Relaxed point defects in Nb6C5 (C2/m)

Each is one defect in a periodic cell, named by the atoms that it adds and removes. Nearby atoms may have rearranged, and its site needn't be the most stable one. Unless it was free, the lattice is the bulk crystal's, which may come from another functional.

One interstitial S atom (C30Nb36S), relaxed in r2SCAN with the lattice free:
67
Lattice="0 9.5521 0 8.2757 -4.776 -0.0053 3.6845 0 -10.3763" pbc="T T T"
C 9.192 -0.016 -10.366
C 6.43 1.576 -10.366
C 9.185 3.159 -10.379
C 9.185 6.361 -10.379
C 6.43 7.944 -10.366
C 3.696 3.23 -10.319
C 6.394 4.76 -10.329
C 3.696 6.29 -10.319
Nb 7.455 -0.016 -9.161
Nb 10.231 4.76 -9.162
Nb 10.044 -1.7 -9.096
Nb 4.539 1.69 -9.092
Nb 10.044 1.668 -9.096
Nb 7.291 3.059 -9.089
Nb 4.693 4.76 -9.14
Nb 7.291 6.461 -9.089
Nb 4.539 7.83 -9.092
C 11.028 -3.197 -7.805
C 8.273 -1.589 -7.785
C 8.273 1.557 -7.785
C 5.517 3.165 -7.765
C 11.028 3.165 -7.805
C 5.517 6.355 -7.765
Nb 9.254 -3.091 -6.482
Nb 6.501 -1.7 -6.474
Nb 6.501 1.668 -6.474
Nb 3.731 3.054 -6.474
Nb 9.254 3.059 -6.482
Nb 3.731 6.466 -6.474
Nb 3.577 -0.016 -6.425
Nb 9.09 -0.016 -6.41
Nb 6.314 4.76 -6.408
C 10.115 -1.608 -5.205
C 4.574 -1.546 -5.247
C 7.353 -0.016 -5.204
C 4.574 1.514 -5.247
C 10.116 1.576 -5.205
C 7.36 3.159 -5.192
C 4.59 4.76 -5.189
C 7.36 6.361 -5.192
C 1.875 9.536 -5.236
Nb 5.618 -0.016 -4.001
Nb 5.407 2.975 -3.963
Nb 2.851 4.76 -3.983
Nb 8.475 4.76 -4.026
Nb 5.407 6.545 -3.963
Nb 8.227 -1.692 -3.916
Nb 2.708 1.672 -3.934
Nb 8.227 1.66 -3.916
Nb 2.708 7.848 -3.934
C 6.43 -1.585 -2.597
C 0.925 1.566 -2.596
C 6.43 1.553 -2.597
C 3.661 3.178 -2.592
S 6.43 4.76 -2.597
C 3.661 6.342 -2.592
C 0.925 7.954 -2.596
Nb 4.634 -1.692 -1.278
Nb 4.634 1.66 -1.278
Nb 1.877 3.072 -1.255
Nb 1.877 6.448 -1.255
Nb 7.454 -3.007 -1.231
Nb 1.734 -0.016 -1.206
Nb 7.243 -0.016 -1.193
Nb 7.454 2.975 -1.231
Nb 4.386 4.76 -1.168
C 8.271 4.76 -0.005
